Relaxed structures: amorphous Fe55Co23Hf11Ni11

A learned potential made each cell by melting and quenching, and DFT then relaxed it at 0 K.

A cell of the glass, with its volume free (Co22Fe54Hf11Ni11), relaxed in r2SCAN:
98
Lattice="10.7379 0 0 0 10.7379 0 0 0 10.7379" pbc="T T T"
Fe 7.432 6.244 0.222
Ni 9.869 6.775 0.177
Fe 7.511 10.677 0.287
Ni 6.275 2.33 0.514
Fe 4.461 7.057 0.665
Fe 0.293 8.718 0.722
Co 9.751 0.072 0.881
Co 5.486 4.645 0.895
Fe 1.841 6.681 0.932
Hf 10.708 2.658 0.964
Fe 7.834 4.096 1.18
Fe 1.528 0.163 1.312
Hf 3.932 2.134 1.312
Fe 4.153 9.785 1.287
Fe 8.567 8.401 1.358
Ni 10.718 5.095 1.63
Co 2.461 4.33 1.679
Fe 8.16 1.756 1.832
Ni 6.337 6.65 2.206
Fe 8.74 5.998 2.404
Fe 6.243 8.92 2.418
Fe 2.061 8.722 2.483
Fe 5.907 0.569 2.566
Co 1.797 1.989 2.771
Fe 10.339 9.501 2.849
Co 8.188 10.309 2.839
Fe 4.105 7.676 2.921
Fe 4.54 5.038 3.032
Fe 0.117 7.126 2.969
Fe 6.165 3.014 3.057
Fe 10.248 1.331 3.208
Fe 8.858 3.59 3.27
Fe 2.373 6.122 3.334
Fe 3.338 0.348 3.377
Hf 0.703 4.089 3.831
Ni 7.013 5.133 3.808
Fe 8.198 7.922 3.763
Fe 3.382 3.055 4.116
Co 1.224 10.491 4.098
Fe 7.797 1.426 4.153
Fe 4.799 9.529 4.265
Hf 5.716 7.06 4.971
Fe 7.113 9.83 5.044
Fe 9.66 0.07 5.148
Fe 10.284 8.429 5.061
Hf 2.459 8.261 5.211
Hf 5.355 1.317 5.285
Fe 1.312 1.749 5.297
Fe 9.634 2.669 5.318
Co 5.094 4.277 5.339
Ni 0.739 6.249 5.331
Fe 7.319 3.415 5.37
Hf 9.087 5.643 5.433
Fe 2.941 5.141 5.592
Co 3.063 0.165 5.896
Ni 8.136 7.936 6.23
Co 0.882 10.158 6.523
Fe 7.882 1.187 6.588
Co 3.496 2.843 6.639
Fe 0.655 3.749 6.616
Co 4.694 9.279 6.629
Ni 6.716 5.333 6.981
Fe 10.399 1.401 7.212
Fe 4.095 6.931 7.218
Ni 5.934 2.95 7.263
Ni 1.864 6.464 7.34
Co 10.71 7.91 7.261
Co 9.339 9.775 7.264
Fe 6.168 7.677 7.574
Fe 2.083 1.462 7.845
Hf 8.611 3.551 7.785
Fe 4.474 0.62 7.889
Co 4.504 4.703 7.901
Fe 2.494 9.088 7.943
Fe 10.677 5.406 8.213
Hf 6.876 9.94 8.154
Fe 2.316 4.117 8.305
Hf 8.415 6.719 8.532
Co 8.927 0.688 8.949
Fe 6.671 1.658 9.002
Co 0.146 2.929 8.969
Co 4.35 2.551 9.237
Fe 4.501 8.843 9.265
Fe 5.521 6.276 9.37
Fe 2.974 6.751 9.377
Ni 0.733 7.556 9.393
Hf 0.548 10.555 9.365
Co 6.634 4.154 9.534
Fe 9.068 9.019 9.78
Fe 3.106 0.307 9.929
Co 2.069 2.445 10.238
Co 9.319 4.642 10.176
Fe 8.553 2.402 10.287
Fe 1.096 4.845 10.286
Co 5.345 0.215 10.368
Fe 3.62 4.613 10.359
Fe 6.551 8.41 10.513
Co 2.471 8.866 10.605

A cell of the glass, with its volume free (Co24Fe56Hf11Ni11), relaxed in r2SCAN:
102
Lattice="10.8681 0 0 0 10.8681 0 0 0 10.8681" pbc="T T T"
Fe 6.374 3.803 0.062
Fe 0.751 0.151 0.232
Co 1.357 2.404 0.269
Fe 10.144 6.326 0.462
Fe 5.481 7.507 0.634
Fe 5.431 1.096 0.69
Ni 9.423 10.206 0.721
Co 2.232 4.711 0.802
Fe 3.732 2.833 0.959
Fe 10.847 4.096 1.195
Fe 7.799 1.11 1.253
Fe 3.214 7.543 1.272
Co 0.927 8.562 1.329
Fe 8.475 3.615 1.646
Hf 7.331 6.213 1.572
Fe 6.863 9.282 1.651
Fe 9.41 8.14 1.82
Hf 3.186 10.573 1.846
Ni 10.055 1.52 2.013
Fe 6.221 2.989 2.337
Hf 4.557 5.155 2.396
Fe 1.505 1.856 2.558
Hf 1.111 6.296 2.689
Fe 0.457 10.359 2.688
Fe 9.456 5.763 2.775
Co 4.841 8.089 2.944
Fe 6.065 0.515 3.065
Co 2.287 3.933 3.109
Fe 4.008 2.094 3.272
Hf 8.708 10.228 3.427
Fe 2.26 8.693 3.632
Fe 8.14 2.064 3.706
Hf 10.457 3.574 3.784
Fe 7.456 4.706 3.884
Co 10.406 7.988 3.913
Fe 8.115 7.398 4.071
Fe 3.281 6.543 4.188
Ni 2.189 0.285 4.251
Ni 6.426 9.114 4.33
Fe 4.316 10.167 4.336
Fe 10.479 1.13 4.57
Ni 6.071 2.719 4.705
Co 4.148 4.247 4.726
Fe 5.719 6.563 4.736
Co 10.075 5.697 5.125
Fe 0.371 9.757 5.051
Co 1.538 5.021 5.194
Co 7.067 0.43 5.285
Hf 2.037 2.462 5.412
Co 4.346 1.311 5.535
Fe 1.405 7.523 5.542
Fe 8.342 3.692 5.839
Fe 4.207 8.245 5.796
Co 7.761 6.055 6.059
Co 5.935 4.616 6.219
Fe 9.104 10.038 6.183
Fe 2.569 10.027 6.349
Ni 10.692 3.317 6.43
Fe 9.608 7.59 6.394
Fe 7.134 8.466 6.436
Ni 9.009 1.493 6.468
Fe 5.316 10.306 6.68
Ni 0.522 0.709 6.778
Hf 3.396 5.915 6.883
Fe 4.07 3.316 7
Hf 6.481 2.15 7.275
Fe 0.692 5.985 7.268
Ni 1.814 3.937 7.541
Co 5.783 6.726 7.458
Fe 0.189 9.133 7.471
Co 9.463 5.13 7.561
Fe 3.463 1.174 7.788
Ni 7.449 10.726 7.78
Fe 2.168 8.069 7.987
Co 7.311 4.437 8.242
Fe 7.945 6.802 8.303
Co 9.238 2.971 8.373
Fe 8.802 8.919 8.515
Fe 3.854 9.648 8.49
Co 5.052 4.72 8.585
Fe 0.976 1.985 8.816
Co 1.568 10.537 8.751
Hf 9.702 0.368 8.928
Fe 6.246 8.708 8.857
Fe 10.223 6.931 8.981
Fe 5.53 0.337 9.101
Fe 4.214 7.368 9.303
Fe 4.86 2.593 9.492
Fe 0.152 4.363 9.467
Fe 2.776 3.652 9.559
Co 7.421 1.917 9.853
Ni 6.446 6.136 9.892
Co 0.066 8.87 9.984
Hf 1.764 6.535 10.052
Fe 3.163 0.824 10.201
Fe 8.657 4.861 10.17
Co 2.486 9.14 10.417
Co 7.306 10.293 10.37
Co 8.25 7.875 10.569
Fe 9.738 2.331 10.66
Fe 4.281 5.359 10.707
Fe 4.838 9.602 10.824

A cell of the glass, with its volume free (Co22Fe54Hf11Ni11), relaxed in r2SCAN:
98
Lattice="10.7456 0 0 0 10.7456 0 0 0 10.7456" pbc="T T T"
Co 7.069 10.462 0.049
Fe 5.252 1.497 0.301
Fe 3.892 3.596 0.274
Co 0.269 5.514 0.446
Fe 9.339 0.441 0.573
Fe 8.607 5.183 0.688
Fe 5.699 5.759 0.811
Hf 2.981 6.397 0.873
Hf 2.781 9.816 0.917
Fe 6.806 3.691 0.952
Fe 5.336 8.181 1.156
Fe 9.616 2.875 1.315
Fe 9.609 7.395 1.285
Co 7.487 1.446 1.618
Fe 0.793 1.058 1.694
Fe 0 9.533 1.693
Hf 1.547 3.647 1.795
Co 7.985 9.34 1.875
Ni 3.455 1.79 1.968
Co 0.987 7.371 2.189
Fe 5.629 2.568 2.525
Hf 5.584 10.562 2.462
Fe 10.081 5.079 2.629
Fe 3.956 4.309 2.658
Hf 7.582 6.743 2.751
Fe 9.161 0.66 2.992
Fe 3.703 8.5 2.968
Co 8.211 3.427 3.102
Fe 4.828 6.481 3.223
Fe 6.25 4.623 3.526
Fe 10.658 2.467 3.598
Fe 2.305 6.054 3.63
Co 9.558 8.855 3.623
Hf 2.829 0.453 3.899
Co 0.456 10.662 3.938
Fe 6.026 8.387 4.012
Fe 1.601 8.574 4.061
Ni 7.131 1.526 4.154
Co 10.413 6.788 4.185
Co 2.505 3.127 4.257
Fe 7.692 9.939 4.552
Fe 4.816 2.256 4.658
Fe 0.518 4.496 4.752
Fe 8.694 5.155 4.804
Ni 5.154 10.612 5.109
Fe 9.079 2.821 5.426
Fe 8.293 7.583 5.37
Fe 9.677 0.452 5.528
Hf 4.092 4.758 5.462
Co 6.253 6.389 5.531
Fe 6.775 3.733 5.65
Hf 3.901 8.163 5.663
Fe 10.741 8.84 5.736
Fe 0.841 2.074 5.809
Co 1.507 6.449 5.856
Fe 2.002 10.408 6.221
Fe 3.252 1.781 6.437
Co 6.429 8.878 6.44
Hf 7.233 0.911 6.627
Co 1.834 4.139 6.676
Fe 10.112 6.762 6.847
Ni 8.136 5.366 7.007
Fe 8.791 9.373 6.967
Fe 5.331 2.631 7.184
Fe 10.267 4.278 7.167
Ni 3.476 6.265 7.432
Fe 1.78 8.303 7.415
Fe 4.771 10.457 7.49
Co 5.773 5.08 7.59
Co 0.237 10.735 7.596
Co 9.792 2.061 7.707
Ni 7.686 3.259 7.907
Fe 7.906 7.407 8.04
Fe 1.586 1.963 8.177
Fe 3.489 3.768 8.247
Co 10.425 8.557 8.455
Fe 6.984 9.564 8.647
Hf 1.303 5.932 8.708
Hf 5.294 7.611 8.727
Fe 2.629 10.353 8.712
Fe 8.938 0.238 8.898
Ni 3.999 1.565 8.949
Fe 6.355 1.097 8.992
Fe 7.287 5.329 9.43
Fe 5.742 3.44 9.51
Ni 9.777 4.115 9.491
Co 2.928 8.075 9.525
Co 4.275 5.461 9.601
Co 9.486 6.628 9.563
Ni 1.689 3.832 9.941
Fe 10.742 2.001 10.031
Ni 4.8 9.992 9.992
Fe 0.564 10.358 10.04
Fe 8.102 2.347 10.091
Co 9.151 9.009 10.333
Fe 0.805 7.952 10.526
Ni 2.319 1.494 10.602
Fe 7.41 7.528 10.743

A cell of the glass, with its volume free (Co24Fe56Hf11Ni11), relaxed in r2SCAN:
102
Lattice="10.8668 0 0 0 10.8668 0 0 0 10.8668" pbc="T T T"
Co 4.909 1.028 0.011
Fe 1.671 6.821 0.023
Hf 3.928 5.139 0.061
Fe 7.181 0.423 0.23
Fe 6.414 3.068 0.152
Fe 10.362 5.734 0.38
Fe 7.527 8.915 0.525
Fe 8.164 6.635 0.678
Co 9.409 10.546 0.72
Fe 10.72 3.397 0.839
Fe 5.781 7.027 0.991
Fe 0.295 1.097 1.074
Fe 8.379 4.221 1.212
Hf 1.582 9.454 1.256
Ni 4.013 3.123 1.552
Fe 3.171 0.692 1.744
Ni 1.724 4.99 1.681
Hf 4.994 9.572 1.752
Fe 8.765 1.781 1.871
Fe 3.057 7.181 2.031
Ni 9.429 8.56 2.044
Co 6.156 4.66 2.055
Fe 0.356 7.151 2.054
Hf 6.022 1.835 2.379
Fe 1.717 2.763 2.425
Ni 7.547 10.561 2.524
Co 7.22 8.296 2.862
Fe 7.966 6.132 2.965
Fe 10.266 4.993 3.146
Fe 9.927 10.643 3.148
Co 1.272 0.482 3.301
Co 10.43 2.434 3.299
Co 5.422 6.811 3.281
Fe 7.96 3.658 3.565
Hf 3.776 4.818 3.646
Fe 3.533 1.874 3.842
Fe 1.071 8.863 3.807
Fe 3.321 10.121 3.806
Co 1.453 6.45 3.958
Fe 8.005 1.375 4.334
Fe 9.818 7.559 4.264
Fe 3.333 7.724 4.299
Fe 5.634 0.247 4.436
Fe 5.492 8.849 4.436
Ni 1.333 4.147 4.457
Co 6.33 5.179 4.689
Fe 5.606 2.769 4.818
Co 7.988 9.815 4.894
Co 7.216 7.424 5.115
Fe 1.431 1.983 5.22
Fe 8.617 5.553 5.191
Fe 10.138 1.038 5.319
Ni 9.831 3.423 5.368
Ni 10.386 9.57 5.536
Fe 1.688 10.604 5.686
Fe 0.044 5.837 5.759
Fe 3.275 3.295 5.928
Co 3.926 0.884 5.979
Fe 4.86 6.964 5.989
Fe 7.506 3.462 6.105
Co 3.958 9.451 6.142
Co 2.704 5.602 6.212
Ni 6.814 0.998 6.364
Hf 1.571 7.99 6.532
Fe 5.114 4.628 6.586
Hf 9.166 7.8 7.016
Hf 6.365 9.273 7.065
Fe 8.769 10.694 7.07
Fe 6.999 6.032 7.229
Ni 5.225 2.463 7.264
Hf 0.741 3.78 7.336
Co 9.166 4.914 7.313
Fe 0.318 0.956 7.498
Co 9.079 2.305 7.697
Fe 2.615 1.794 7.8
Fe 2.434 10.297 7.909
Co 10.812 9.561 8.019
Fe 4.642 0.323 8.277
Fe 3.288 4.104 8.343
Fe 4.064 8.403 8.282
Co 4.883 6.125 8.437
Fe 7.165 3.713 8.514
Fe 0.133 6.33 8.568
Fe 2.535 6.331 8.607
Fe 6.992 1.025 8.782
Co 8.124 9.426 9.108
Co 8.533 6.361 9.209
Ni 1.758 8.52 9.307
Fe 9.551 0.365 9.368
Co 4.856 2.876 9.431
Ni 6.445 7.571 9.42
Co 0.117 2.31 9.514
Fe 9.642 4.284 9.484
Co 1.004 0.007 9.884
Fe 1.289 4.593 9.923
Fe 5.693 9.697 9.881
Fe 6.585 5.302 10.172
Fe 3.328 10.249 10.224
Hf 10.171 8.344 10.286
Fe 8.609 2.332 10.359
Hf 2.471 2.227 10.545
Co 3.852 7.851 10.603
